Relaxed point defects in CaSn3O7 (P-1)

Each is one defect in a periodic cell, named by the atoms that it adds and removes. Nearby atoms may have rearranged, and its site needn't be the most stable one. Unless it was free, the lattice is the bulk crystal's, which may come from another functional.

One O vacancy (Ca8O55Sn24, charge +2), loosely relaxed in r2SCAN:
87
Lattice="3.4891 4.4626 7.697 -2.5717 10.0144 -0.0986 -7.7361 -5.5986 7.5839" pbc="T T T"
O -3.252 9.177 0.945
Sn -0.17 3.066 1.535
O -1.227 4.784 1.454
O -3.694 6.349 1.827
O -1.602 1.702 2.171
Sn -1.61 6.609 2.203
Sn -2.981 10.135 2.74
O -3.646 3.626 2.912
O -1.444 8.625 2.884
O -4.267 8.658 3.403
O 0.423 3.648 3.477
O -3.888 0.794 4.085
O -1.684 5.8 4.076
O -4.514 5.816 4.583
O -2.266 10.818 4.554
Sn -5.121 -0.724 4.731
Sn -2.969 4.306 4.728
Sn -0.734 9.296 4.695
O -3.961 -2.31 5.346
O -1.804 2.69 5.297
Sn -6.525 2.798 5.302
O 0.456 7.728 5.315
Sn -4.345 7.833 5.277
Sn 0.305 2.844 5.356
O -4.443 3.085 5.676
O 2.39 3.229 5.728
O -2.22 8.118 5.655
Sn -3.249 1.371 6.037
O -6.933 4.631 6.027
Sn -1.07 6.393 6.028
Sn -5.382 -3.646 6.057
O -2.168 -0.337 6.086
O -0.018 4.676 6.111
O -4.867 0.205 6.516
O -2.695 5.234 6.506
O -0.347 10.138 6.513
Ca -7.243 0.085 7.196
Ca -5.091 5.128 7.239
Ca -2.961 10.13 7.246
O -6.592 2.24 7.285
O 0.412 2.225 7.33
O -4.389 7.291 7.264
O 2.409 7.46 7.296
Ca 1.75 5.156 7.397
O -9.259 1.437 7.669
Ca -8.592 3.724 7.799
O -7.106 6.591 7.819
Ca -3.835 -1.275 7.907
O -2.39 1.63 7.903
Ca -1.725 3.79 7.95
O -0.265 6.596 7.925
Ca 0.342 8.736 8.119
O -6.289 -1.39 8.602
O -4.161 3.652 8.721
O -1.979 8.688 8.7
O -6.857 4.188 9.138
O -4.659 9.237 9.103
Sn -5.769 2.499 9.169
O 0.094 4.214 9.176
Sn -3.588 7.518 9.16
Sn -1.411 12.523 9.155
O -6.689 -4.239 9.492
O -4.556 0.817 9.556
O -2.391 5.805 9.559
O -7.197 1.133 9.828
Sn -7.168 6.057 9.807
Sn -2.446 1.083 9.881
Sn -0.3 6.054 9.916
O -5.03 6.181 9.855
O -2.865 11.211 9.859
Sn -6.028 -0.483 10.384
Sn -3.867 4.599 10.48
Sn -1.73 9.608 10.49
O -4.474 -1.951 10.587
O -2.34 3.09 10.63
O -2.999 8.097 11.131
O -5.178 3.14 11.23
O -7.163 5.235 11.736
O -2.545 0.3 11.778
O -5.369 0.132 12.212
O -3.273 5.224 12.35
Sn -6.327 8.769 12.272
Sn -5.134 2.006 12.889
O -5.248 7.161 12.955
O -3.151 2.547 13.367
Sn -6.841 6.025 13.666
O -3.567 -0.288 14.179

One Ca vacancy (Ca7O56Sn24, charge -2), loosely relaxed in r2SCAN:
87
Lattice="3.4891 4.4626 7.697 -2.5717 10.0144 -0.0986 -7.7361 -5.5986 7.5839" pbc="T T T"
O -3.295 9.23 0.98
O -1.311 4.757 1.518
Sn -0.214 3.068 1.587
O -3.708 6.34 1.812
Sn -1.609 6.617 2.207
O -1.639 1.718 2.269
Sn -0.452 0.128 2.872
O -3.657 3.609 2.922
O -1.459 8.643 2.906
O -4.267 8.606 3.391
O 0.445 3.662 3.528
O -3.87 0.785 4.066
O -1.698 5.788 4.079
O -2.285 10.848 4.538
O -4.497 5.783 4.567
Sn -5.109 -0.737 4.732
Sn -2.969 4.262 4.734
Sn -0.775 9.336 4.716
O -3.935 -2.364 5.18
O -1.796 2.675 5.339
Sn -6.522 2.805 5.289
O 0.378 7.728 5.339
Sn -4.406 7.842 5.311
Sn 0.364 2.83 5.387
O -2.246 8.108 5.633
O -4.44 3.053 5.675
O -0.105 13.131 5.719
O -2.001 -0.254 5.914
O -6.908 4.653 5.994
Sn -1.098 6.387 6.024
Sn -5.359 -3.595 6.088
Sn -3.25 1.294 6.093
O -0.003 4.679 6.108
O -4.844 0.157 6.504
O -2.671 5.175 6.505
O -0.515 10.252 6.509
Ca -7.165 0.066 7.218
Ca -5.121 5.139 7.249
O -4.247 7.19 7.21
O -6.579 2.255 7.281
Ca -2.975 10.129 7.29
O 0.319 2.268 7.369
Ca 1.773 5.144 7.363
O 2.45 7.29 7.382
O -9.301 1.594 7.816
Ca -8.608 3.748 7.839
O -7.06 6.606 7.797
O -2.397 1.636 7.919
O -0.255 6.613 7.913
Ca 0.427 8.768 7.933
Ca -1.719 3.754 7.955
O -6.354 -1.428 8.676
O -4.153 3.668 8.679
O -1.959 8.653 8.684
O -4.648 9.24 8.991
O -6.842 4.225 9.102
Sn -3.651 7.541 9.122
Sn -5.778 2.52 9.179
O 0.083 4.222 9.185
Sn -1.419 12.516 9.153
O -6.719 -4.238 9.503
O -2.4 5.808 9.516
O -4.574 0.871 9.585
O -7.194 1.121 9.837
Sn -7.179 6.132 9.753
O -2.87 11.185 9.826
Sn -2.505 0.993 9.866
Sn -0.324 6.07 9.904
O -5.032 6.18 9.857
Sn -5.944 -0.477 10.389
Sn -3.856 4.588 10.46
Sn -1.713 9.593 10.462
O -2.339 3.066 10.616
O -4.479 -1.95 10.692
O -5.169 3.125 11.132
O -2.987 8.089 11.105
O -7.241 5.257 11.656
O -2.523 0.236 11.782
O -5.349 0.234 12.26
O -3.19 5.259 12.274
Sn -6.363 8.774 12.368
Sn -5.205 2.241 12.981
O -5.196 7.162 12.954
O -3.118 2.523 13.357
Sn -6.628 5.807 13.624
O -5.55 4.096 13.72
O -3.514 -0.304 14.234

One Ca vacancy (Ca7O56Sn24, charge -1, atomic moments summing to 0.9 μB), loosely relaxed in r2SCAN:
87
Lattice="3.4891 4.4626 7.697 -2.5717 10.0144 -0.0986 -7.7361 -5.5986 7.5839" pbc="T T T"
O -3.293 9.235 0.955
O -1.313 4.756 1.532
Sn -0.204 3.077 1.575
O -3.711 6.348 1.81
Sn -1.599 6.615 2.208
O -1.628 1.729 2.266
Sn -0.442 0.139 2.839
O -3.661 3.617 2.941
O -1.467 8.643 2.91
O -4.279 8.632 3.345
O 0.446 3.66 3.529
O -3.856 0.789 4.072
O -1.717 5.797 4.1
O -2.312 10.843 4.532
O -4.503 5.804 4.575
Sn -5.1 -0.735 4.733
Sn -0.786 9.347 4.712
Sn -2.984 4.283 4.755
O -3.923 -2.365 5.175
Sn -4.415 7.855 5.217
Sn -6.531 2.798 5.309
O 0.368 7.743 5.333
O -1.818 2.708 5.374
Sn 0.358 2.833 5.38
O -2.285 8.102 5.64
O -4.445 3.073 5.699
O -0.112 13.134 5.713
O -2.026 -0.294 5.948
O -6.917 4.652 5.997
Sn -1.08 6.413 6.025
Sn -5.351 -3.592 6.084
Sn -3.253 1.289 6.1
O -0.058 4.674 6.121
O -4.841 0.149 6.508
O -2.735 5.285 6.548
O -0.528 10.253 6.504
Ca -7.156 0.058 7.213
O -4.245 7.178 7.226
O -6.582 2.258 7.293
Ca -5.172 5.08 7.284
Ca 1.768 5.145 7.34
Ca -2.959 10.115 7.275
O 0.307 2.265 7.353
O 2.446 7.291 7.379
O -9.305 1.587 7.817
Ca -8.618 3.745 7.839
O -7 6.653 7.787
O -2.379 1.62 7.919
O -0.253 6.623 7.916
Ca 0.444 8.777 7.926
Ca -1.734 3.762 7.956
O -6.345 -1.429 8.67
O -4.144 3.648 8.69
O -1.962 8.634 8.692
O -4.639 9.174 8.96
O -6.826 4.24 9.086
Sn -1.422 12.521 9.118
Sn -5.785 2.509 9.187
O 0.08 4.224 9.169
Sn -3.59 7.511 9.236
O -6.701 -4.233 9.483
O -2.384 5.795 9.533
O -4.566 0.86 9.576
Sn -7.166 6.142 9.75
O -2.877 11.164 9.802
Sn -2.511 0.976 9.85
O -7.196 1.123 9.853
Sn -0.294 6.07 9.907
O -5.009 6.164 9.861
Sn -5.943 -0.483 10.381
Sn -3.85 4.557 10.476
Sn -1.694 9.606 10.454
O -2.328 3.056 10.618
O -4.468 -1.948 10.687
O -5.171 3.112 11.132
O -2.967 8.113 11.14
O -7.248 5.261 11.65
O -2.513 0.215 11.753
O -5.356 0.227 12.261
O -3.185 5.261 12.277
Sn -6.362 8.771 12.369
Sn -5.204 2.237 12.982
O -5.198 7.159 12.953
O -3.111 2.514 13.345
Sn -6.631 5.806 13.626
O -5.555 4.093 13.716
O -3.504 -0.292 14.226

One Sn vacancy (Ca8O56Sn23, charge -4), loosely relaxed in r2SCAN:
87
Lattice="3.4891 4.4626 7.697 -2.5717 10.0144 -0.0986 -7.7361 -5.5986 7.5839" pbc="T T T"
O -3.284 9.233 0.961
Sn -0.145 3.078 1.545
O -1.26 4.76 1.527
O -3.673 6.366 1.808
O -1.604 1.734 2.234
Sn -1.587 6.625 2.208
Sn -0.435 0.141 2.842
O -3.589 3.657 2.91
O -1.484 8.641 2.926
O -4.286 8.649 3.376
O 0.447 3.646 3.505
O -3.862 0.782 4.042
O -1.692 5.809 4.094
O -4.482 5.814 4.538
Sn -5.345 -0.596 4.58
O -2.331 10.822 4.552
Sn -0.802 9.312 4.739
Sn -2.959 4.3 4.76
O -1.785 2.674 5.239
O -3.989 -2.251 5.273
Sn -6.505 2.798 5.318
Sn -4.424 7.831 5.259
Sn 0.33 2.832 5.399
O 0.341 7.72 5.371
O -4.411 3.06 5.596
O -2.286 8.092 5.646
O -0.127 13.106 5.69
Sn -5.378 -3.617 5.98
O -2.108 -0.309 6.034
Sn -3.246 1.359 6.034
O -6.87 4.674 6.01
O 0.051 4.711 6.021
Sn -1.083 6.376 6.073
O -4.81 0.154 6.483
O -0.532 10.238 6.52
O -2.66 5.191 6.551
Ca -7.187 0.166 7.169
O -4.403 7.306 7.219
O 0.363 2.226 7.344
O -6.606 2.31 7.333
Ca -2.976 10.104 7.301
Ca -5.152 5.163 7.424
Ca 1.771 5.156 7.35
O 2.509 7.286 7.375
O -9.309 1.593 7.815
Ca -8.557 3.731 7.787
O -7.222 6.634 7.78
Ca -3.838 -1.283 7.923
O -2.334 1.572 7.883
O -0.137 6.647 7.878
Ca 0.488 8.792 7.917
O -4.187 3.497 8.427
Ca -2.055 3.851 8.363
O -6.3 -1.333 8.657
O -1.945 8.63 8.666
O -6.891 4.219 9.123
O 0.101 4.251 9.117
O -4.603 9.215 9.072
Sn -1.437 12.54 9.122
Sn -3.579 7.426 9.233
Sn -5.677 2.588 9.255
O -6.699 -4.228 9.517
O -4.524 0.715 9.51
O -2.258 5.904 9.492
O -5.137 6.276 9.639
O -7.201 1.15 9.848
Sn -7.129 6.072 9.808
O -2.806 11.139 9.792
Sn -2.454 1.032 9.894
Sn -0.29 6.104 9.882
Sn -1.657 9.57 10.429
Sn -6.019 -0.417 10.45
O -2.187 2.92 10.543
O -4.514 -1.935 10.642
O -2.956 8.135 11.138
O -5.224 2.919 11.156
O -7.282 5.237 11.692
O -2.529 0.186 11.771
O -5.362 0.185 12.298
Sn -6.399 8.746 12.351
O -3.233 5.342 12.494
Sn -5.207 2.255 12.967
O -5.23 7.187 12.979
O -3.132 2.532 13.338
Sn -6.633 5.796 13.616
O -5.613 4.069 13.787
O -3.512 -0.322 14.211

One Sn vacancy (Ca8O56Sn23, charge -3, atomic moments summing to 0.8 μB), loosely relaxed in r2SCAN:
87
Lattice="3.4891 4.4626 7.697 -2.5717 10.0144 -0.0986 -7.7361 -5.5986 7.5839" pbc="T T T"
O -3.277 9.217 0.957
Sn -0.139 3.069 1.541
O -1.257 4.754 1.532
O -3.679 6.367 1.806
O -1.593 1.741 2.237
Sn -1.594 6.619 2.207
Sn -0.43 0.141 2.832
O -3.598 3.663 2.919
O -1.464 8.648 2.911
O -4.283 8.661 3.39
O 0.442 3.629 3.515
O -3.886 0.785 4.019
O -1.695 5.816 4.099
O -4.487 5.824 4.541
Sn -5.373 -0.599 4.564
O -2.335 10.816 4.553
Sn -0.794 9.319 4.729
Sn -2.962 4.312 4.757
O -1.809 2.673 5.242
O -3.993 -2.248 5.27
Sn -6.518 2.797 5.31
Sn -4.438 7.853 5.263
Sn 0.314 2.819 5.404
O 0.34 7.724 5.36
O -4.429 3.086 5.618
O -2.288 8.109 5.65
O -0.147 13.092 5.714
Sn -5.373 -3.621 5.991
Sn -3.29 1.352 5.958
O -6.86 4.666 6.024
O -2.116 -0.275 6.087
O 0.009 4.688 6.058
Sn -1.088 6.387 6.065
O -4.832 0.143 6.455
O -0.54 10.251 6.52
O -2.679 5.202 6.554
Ca -7.192 0.151 7.16
O -4.408 7.311 7.215
Ca 1.772 5.155 7.349
Ca -2.898 10.054 7.259
O 0.244 2.231 7.371
O -6.554 2.294 7.353
Ca -5.119 5.15 7.394
O 2.512 7.287 7.371
O -9.285 1.588 7.815
Ca -8.542 3.736 7.814
O -7.2 6.631 7.784
Ca -3.853 -1.263 7.914
O -2.633 1.732 7.908
O -0.134 6.65 7.867
Ca 0.505 8.792 7.907
Ca -1.889 3.88 8.289
O -4.091 3.413 8.489
O -6.295 -1.34 8.662
O -1.931 8.622 8.673
O -4.589 9.273 9.015
O -6.789 4.22 9.091
O 0.156 4.275 9.132
Sn -1.432 12.537 9.13
Sn -3.569 7.438 9.22
Sn -5.715 2.515 9.281
O -6.676 -4.242 9.514
O -4.54 0.702 9.54
O -2.251 5.896 9.46
O -5.104 6.258 9.619
Sn -7.102 6.071 9.805
O -2.813 11.145 9.784
Sn -2.463 1.035 9.932
O -7.212 1.127 9.88
Sn -0.285 6.129 9.874
Sn -1.666 9.578 10.435
Sn -6.029 -0.449 10.469
O -2.162 2.933 10.51
O -4.499 -1.944 10.658
O -5.189 2.914 11.144
O -2.974 8.143 11.129
O -7.266 5.232 11.684
O -2.531 0.174 11.785
O -5.378 0.172 12.317
Sn -6.41 8.742 12.375
O -3.255 5.347 12.484
Sn -5.212 2.248 12.964
O -5.232 7.191 12.996
O -3.138 2.521 13.321
Sn -6.629 5.795 13.621
O -5.622 4.062 13.778
O -3.504 -0.326 14.228

One interstitial O atom (Ca8O57Sn24, charge -2), loosely relaxed in r2SCAN:
89
Lattice="3.4891 4.4626 7.697 -2.5717 10.0144 -0.0986 -7.7361 -5.5986 7.5839" pbc="T T T"
O -3.286 9.208 0.959
Sn -0.148 3.048 1.585
O -1.29 4.728 1.597
O -3.783 6.301 1.727
O -1.599 1.686 2.239
Sn -1.555 6.588 2.348
Sn -2.993 10.104 2.753
O -3.674 3.593 2.908
O -1.414 8.668 2.939
O -4.274 8.595 3.372
O 0.574 3.425 3.519
O -0.276 5.918 3.917
O -3.828 0.759 4.03
O -2.608 6.223 4.082
O -2.345 10.783 4.578
Sn -5.09 -0.742 4.704
Sn -3.091 4.306 4.738
O -4.876 5.632 4.694
Sn -0.758 9.348 4.761
Sn -6.532 2.799 5.228
Sn -4.238 7.675 5.203
O -3.945 -2.331 5.301
O -1.806 2.72 5.29
Sn 0.379 2.773 5.401
O 0.476 7.878 5.515
O -4.436 3.02 5.651
O -2.163 8.136 5.743
O -0.095 13.123 5.696
Sn -0.954 6.337 5.843
Sn -5.383 -3.665 5.999
O -2.12 -0.425 6.011
Sn -3.179 1.305 5.972
O -6.985 4.597 6.042
O 0.027 4.578 6.203
O -4.82 0.191 6.487
O -2.611 5.231 6.459
O -0.497 10.297 6.531
O -6.531 2.284 7.178
Ca -5.178 5.122 7.234
O -4.378 7.22 7.215
Ca -2.951 10.062 7.213
Ca -7.238 0.151 7.308
Ca 1.848 5.166 7.337
O 0.287 2.199 7.361
O 2.544 7.326 7.394
Ca -8.571 3.706 7.836
O -7.151 6.627 7.802
O -9.311 1.56 7.87
O -2.41 1.579 7.869
Ca -1.671 3.744 7.873
O -0.199 6.591 7.869
Ca 0.442 8.769 7.941
Ca -3.951 -1.234 8.015
O -4.072 3.682 8.616
O -1.962 8.635 8.659
O -6.312 -1.323 8.768
O -6.754 4.241 9.046
O -4.636 9.202 9.031
Sn -5.665 2.514 9.063
Sn -3.57 7.479 9.094
Sn -1.409 12.485 9.11
O 0.082 4.175 9.184
O -6.689 -4.301 9.464
O -7.125 1.226 9.458
O -2.359 5.778 9.483
O -4.526 0.788 9.55
Sn -0.269 6.049 9.844
Sn -7.191 6.076 9.805
O -5.007 6.166 9.818
O -2.901 11.186 9.838
Sn -2.457 1.035 9.872
Sn -3.833 4.576 10.43
Sn -1.726 9.592 10.434
O -4.464 -1.938 10.59
Sn -6.265 -0.32 10.58
O -2.321 3.055 10.598
O -5.119 3.09 11.076
O -3.003 8.061 11.062
O -2.497 0.206 11.746
O -7.24 5.248 11.676
O -3.133 5.243 12.221
O -5.29 0.276 12.291
Sn -6.377 8.738 12.289
O -5.199 7.133 12.896
Sn -5.157 2.302 12.988
O -3.084 2.523 13.352
O -5.465 4.17 13.672
Sn -6.614 5.827 13.669
O -3.517 -0.363 14.189

One interstitial O atom (Ca8O57Sn24, charge -1, atomic moments summing to 0.9 μB), loosely relaxed in r2SCAN:
89
Lattice="3.4891 4.4626 7.697 -2.5717 10.0144 -0.0986 -7.7361 -5.5986 7.5839" pbc="T T T"
O -3.289 9.215 0.966
O -1.248 4.758 1.532
Sn -0.159 3.046 1.564
O -3.731 6.33 1.761
O -1.607 1.696 2.243
Sn -1.543 6.629 2.212
Sn -3.002 10.117 2.753
O -3.677 3.561 2.916
O -1.427 8.652 2.913
O -4.257 8.592 3.398
O 0.458 3.526 3.524
O -0.213 6.17 3.942
O -2.266 5.872 3.985
O -3.829 0.751 4.064
O -4.655 5.736 4.628
O -2.344 10.779 4.575
Sn -5.111 -0.735 4.708
Sn -0.778 9.319 4.75
Sn -3.053 4.197 4.765
Sn -6.556 2.808 5.227
O -3.953 -2.327 5.299
O -1.8 2.653 5.323
Sn -4.347 7.764 5.269
Sn 0.38 2.765 5.395
O 0.448 7.889 5.583
O -2.228 8.057 5.646
O -4.454 3.013 5.674
O -0.11 13.116 5.673
Sn -0.994 6.34 5.928
Sn -5.399 -3.657 6.009
Sn -3.216 1.301 6.026
O -6.925 4.646 5.984
O -2.128 -0.388 6.069
O -0.007 4.585 6.155
O -4.838 0.168 6.51
O -2.644 5.208 6.471
O -0.518 10.283 6.52
O -6.549 2.294 7.172
Ca -5.146 5.127 7.231
Ca -2.941 10.101 7.246
Ca -7.214 0.132 7.26
Ca 1.815 5.148 7.335
O -4.395 7.241 7.253
O 0.303 2.228 7.371
O 2.525 7.301 7.382
O -9.314 1.597 7.805
Ca -8.572 3.73 7.822
O -7.151 6.612 7.8
O -2.412 1.588 7.901
Ca -1.682 3.748 7.905
O -0.219 6.576 7.892
Ca 0.451 8.755 7.929
Ca -3.953 -1.248 8.047
O -4.078 3.681 8.628
O -6.303 -1.359 8.733
O -1.95 8.646 8.657
O -6.757 4.23 9.04
Sn -5.669 2.508 9.054
Sn -3.566 7.493 9.123
O -4.64 9.206 9.063
Sn -1.405 12.496 9.131
O 0.08 4.178 9.203
O -7.119 1.184 9.423
O -6.694 -4.282 9.488
O -4.53 0.779 9.546
O -2.372 5.783 9.506
Sn -7.188 6.06 9.798
O -5.018 6.18 9.845
O -2.875 11.176 9.841
Sn -2.451 1.04 9.891
Sn -0.28 6.042 9.873
Sn -3.855 4.576 10.441
Sn -1.678 9.594 10.435
Sn -6.213 -0.355 10.525
O -4.511 -1.937 10.596
O -2.327 3.057 10.605
O -5.14 3.075 11.073
O -2.973 8.092 11.073
O -7.257 5.225 11.663
O -2.522 0.221 11.759
O -3.146 5.247 12.231
O -5.33 0.267 12.277
Sn -6.393 8.746 12.287
O -5.209 7.147 12.876
Sn -5.178 2.293 12.986
O -3.097 2.524 13.354
Sn -6.629 5.815 13.627
O -5.471 4.168 13.656
O -3.525 -0.365 14.185

One interstitial Ca atom (Ca9O56Sn24, charge +2), loosely relaxed in r2SCAN:
89
Lattice="3.4891 4.4626 7.697 -2.5717 10.0144 -0.0986 -7.7361 -5.5986 7.5839" pbc="T T T"
O -3.26 9.173 0.966
O -1.099 4.642 1.462
O -3.665 6.303 1.841
O -1.501 1.72 2.091
Sn -1.582 6.604 2.191
Sn -2.982 10.114 2.731
O -1.451 8.611 2.916
O -3.674 3.601 3.072
Ca -1.429 3.567 3.328
O -4.269 8.647 3.413
O 0.713 3.486 3.515
O -3.838 0.809 4.074
O -1.802 5.706 4.088
O -4.639 5.861 4.589
O -2.353 10.831 4.55
Sn -5.123 -0.71 4.726
Sn -0.798 9.296 4.731
Sn -3.311 4.407 5.044
O -3.943 -2.278 5.341
Sn -6.58 2.784 5.278
O 0.368 7.688 5.305
Sn -4.368 7.857 5.298
O -1.901 2.799 5.402
Sn 0.545 2.755 5.458
O -2.267 8.064 5.648
O -0.031 13.114 5.741
O -4.553 3.037 5.81
Sn -5.344 -3.658 5.985
O -6.892 4.637 6.006
O -0.014 4.622 6.031
Sn -1.058 6.361 6.023
O -2.135 -0.316 6.093
Sn -3.238 1.359 6.058
O -4.851 0.214 6.506
O -0.531 10.244 6.502
O -2.706 5.329 6.671
Ca -7.247 0.109 7.174
O 2.426 7.217 7.225
O -6.64 2.241 7.278
O -4.448 7.288 7.272
Ca -2.94 10.117 7.292
O 0.345 2.257 7.399
Ca 1.73 5.069 7.363
Ca -5.25 5.165 7.425
O -9.277 1.505 7.806
Ca -8.585 3.699 7.82
O -7.166 6.608 7.824
Ca -3.811 -1.263 7.908
O -2.381 1.591 7.922
Ca -1.688 3.722 7.942
O -0.207 6.595 7.907
Ca 0.52 8.751 7.858
O -6.177 -1.354 8.571
Sn -7.592 -2.734 8.664
O -4.117 3.623 8.653
O -1.91 8.612 8.669
Sn -5.74 2.458 9.116
O -6.792 4.195 9.085
Sn -3.566 7.498 9.141
O -4.59 9.232 9.07
O 0.12 4.215 9.177
Sn -1.387 12.502 9.182
O -9.193 5.67 9.349
O -4.525 0.762 9.494
O -2.384 5.777 9.518
Sn -7.133 6.046 9.827
O -5.001 6.145 9.827
O -2.833 11.179 9.841
Sn -2.432 1.048 9.896
O -7.179 1.083 9.86
Sn -0.354 6.036 9.877
Sn -5.949 -0.495 10.408
Sn -3.839 4.543 10.435
Sn -1.695 9.572 10.429
O -4.38 -1.953 10.595
O -2.295 3.06 10.614
O -5.141 3.063 11.056
O -2.962 8.076 11.106
O -7.277 5.229 11.68
O -2.498 0.222 11.764
O -5.318 0.194 12.227
O -3.193 5.229 12.261
Sn -6.342 8.751 12.338
Sn -5.194 2.211 12.869
O -5.199 7.132 12.931
O -3.114 2.507 13.36
Sn -6.611 5.764 13.618
O -5.581 4.033 13.675
O -3.497 -0.311 14.229

One interstitial Sn atom (Ca8O56Sn25, charge +4), loosely relaxed in r2SCAN:
89
Lattice="3.4891 4.4626 7.697 -2.5717 10.0144 -0.0986 -7.7361 -5.5986 7.5839" pbc="T T T"
O -1.793 7.19 0.117
O -3.251 9.271 0.885
O -1.192 4.79 1.444
Sn -0.166 3.015 1.522
O -3.633 6.292 1.777
O -1.623 1.67 2.243
Sn -1.564 6.576 2.276
Sn -2.994 10.092 2.694
O -3.601 3.609 2.903
O -1.479 8.589 2.895
O 0.402 3.616 3.475
O -4.181 8.571 3.496
O -3.876 0.508 4.028
O -1.659 5.754 4.105
O -4.467 5.812 4.545
O -2.327 10.751 4.533
Sn -2.956 4.256 4.73
Sn -0.825 9.291 4.73
O -3.964 -2.234 5.043
Sn -5.424 -0.638 4.974
O -1.802 2.628 5.313
Sn -6.493 2.825 5.264
Sn 0.328 2.764 5.285
O 0.382 7.743 5.358
Sn -4.236 7.751 5.394
O -4.414 2.969 5.599
O -2.211 8.087 5.727
O -0.071 12.958 5.753
Sn -5.373 -3.7 5.972
Sn -3.222 1.305 6.046
O -6.83 4.668 5.951
Sn -1.044 6.335 6.029
O -2.218 -0.428 6.134
O -0.016 4.583 6.105
O -2.696 5.206 6.495
O -0.342 10.329 6.505
O -4.888 0.261 6.636
O -6.653 2.243 7.242
O 0.329 2.194 7.282
Ca -5.083 5.091 7.273
O -4.393 7.234 7.316
Ca -3.085 10.102 7.35
Ca -7.317 0.094 7.421
Ca 1.727 5.182 7.37
O 2.449 7.281 7.366
O -7.103 6.609 7.72
Ca -8.564 3.728 7.797
Ca -1.658 3.712 7.832
O -2.383 1.568 7.924
O -0.233 6.573 7.898
Ca 0.51 8.703 7.9
Sn -0.381 11.996 7.866
Ca -3.882 -1.275 7.99
O -4.063 3.577 8.649
O -6.265 -1.441 8.671
O -1.938 8.678 8.667
O -6.749 4.206 9.009
Sn -5.73 2.472 9.116
O -4.642 9.193 9.09
O 0.083 4.224 9.19
Sn -3.558 7.502 9.189
O -6.691 -4.284 9.47
O -4.576 0.728 9.505
O -2.365 5.786 9.521
Sn -7.185 6.042 9.708
O -7.187 1.132 9.803
O -5.025 6.159 9.836
Sn -2.543 0.989 9.891
Sn -0.313 6.126 9.884
O -2.921 11.166 9.881
Sn -6.042 -0.494 10.441
Sn -3.847 4.567 10.383
Sn -1.654 9.607 10.434
O -4.513 -2.008 10.651
O -2.184 3.049 10.681
Sn -0.019 2.988 10.712
O -5.026 3.005 11.08
O -2.905 8.096 11.094
O -7.245 5.095 11.542
O -2.592 0.228 11.762
O -3.264 5.285 12.229
O -5.408 0.16 12.274
Sn -6.41 8.731 12.337
O -5.131 7.183 12.813
Sn -5.204 2.153 12.945
Sn -6.363 5.671 13.251
O -3.141 2.435 13.452
O -5.403 4.023 13.65
O -3.513 -0.368 14.189

One interstitial Sn atom (Ca8O56Sn25, charge +2), loosely relaxed in r2SCAN:
89
Lattice="3.4891 4.4626 7.697 -2.5717 10.0144 -0.0986 -7.7361 -5.5986 7.5839" pbc="T T T"
O -3.549 9.142 1.06
O -1.187 4.805 1.438
Sn -0.158 3.034 1.537
O -3.722 6.482 1.758
O -1.624 1.684 2.24
Sn -1.518 6.591 2.286
Sn -0.392 0.159 2.89
O -3.556 3.679 2.909
O -1.486 8.635 2.879
O 0.395 3.649 3.485
O -4.269 8.749 3.582
O -3.883 0.79 4.106
O -1.62 5.775 4.132
O -4.44 5.827 4.523
O -2.296 10.81 4.647
Sn -0.811 9.268 4.73
Sn -5.137 -0.738 4.772
Sn -2.939 4.311 4.758
O -3.926 -2.338 5.3
Sn -6.425 2.792 5.27
Sn 0.301 2.833 5.329
O -1.798 2.68 5.358
O 0.404 7.725 5.386
Sn -4.352 7.779 5.381
O -4.398 3.078 5.694
O -2.257 8.109 5.715
O -0.12 13.013 5.747
Sn -5.365 -3.695 5.998
O -6.865 4.622 5.99
Sn -3.236 1.346 6.063
Sn -1.067 6.383 6.083
O -2.229 -0.388 6.172
O -0.054 4.607 6.186
O -0.202 10.283 6.445
O -4.864 0.203 6.544
O -2.724 5.269 6.525
Ca -7.112 0.036 7.291
O -6.594 2.226 7.261
Ca -5.097 5.107 7.275
O -4.414 7.259 7.337
Ca -3.086 10.099 7.338
O 2.5 7.236 7.377
O 0.444 2.189 7.549
Ca 1.679 5.19 7.453
O -9.377 1.618 7.627
Sn -0.134 11.956 7.571
Ca -8.432 3.729 7.757
O -7.103 6.573 7.763
Ca -3.847 -1.292 7.928
O -2.348 1.597 7.943
Ca -1.821 3.788 7.921
O -0.231 6.614 7.948
Ca 0.587 8.666 7.855
O -6.234 -1.456 8.678
O -4.088 3.611 8.661
O -1.938 8.681 8.657
O -6.73 4.205 9.037
Sn -5.717 2.474 9.15
O -4.649 9.211 9.112
O -0.093 4.328 9.199
Sn -3.58 7.507 9.199
O -6.693 -4.28 9.491
O -4.551 0.744 9.514
O -2.39 5.811 9.528
Sn -7.172 6.057 9.718
O -7.152 1.13 9.837
Sn 0.729 2.686 9.786
Sn -2.52 1.026 9.932
O -5.02 6.151 9.897
Sn -0.338 6.167 9.962
O -2.962 11.103 10.033
Sn -6.009 -0.498 10.442
Sn -3.81 4.547 10.432
Sn -1.635 9.567 10.439
O -2.263 3.056 10.622
O -4.505 -2.008 10.668
O -5.093 3.044 11.115
O -2.866 8.065 11.104
O -7.247 5.107 11.527
O -2.603 0.212 11.794
O -5.4 0.131 12.292
O -3.233 5.221 12.297
Sn -6.407 8.718 12.359
O -5.072 7.201 12.776
Sn -5.114 2.085 12.944
Sn -6.103 5.541 13.085
O -3.066 2.46 13.379
O -5.357 3.899 13.746
O -3.519 -0.404 14.235
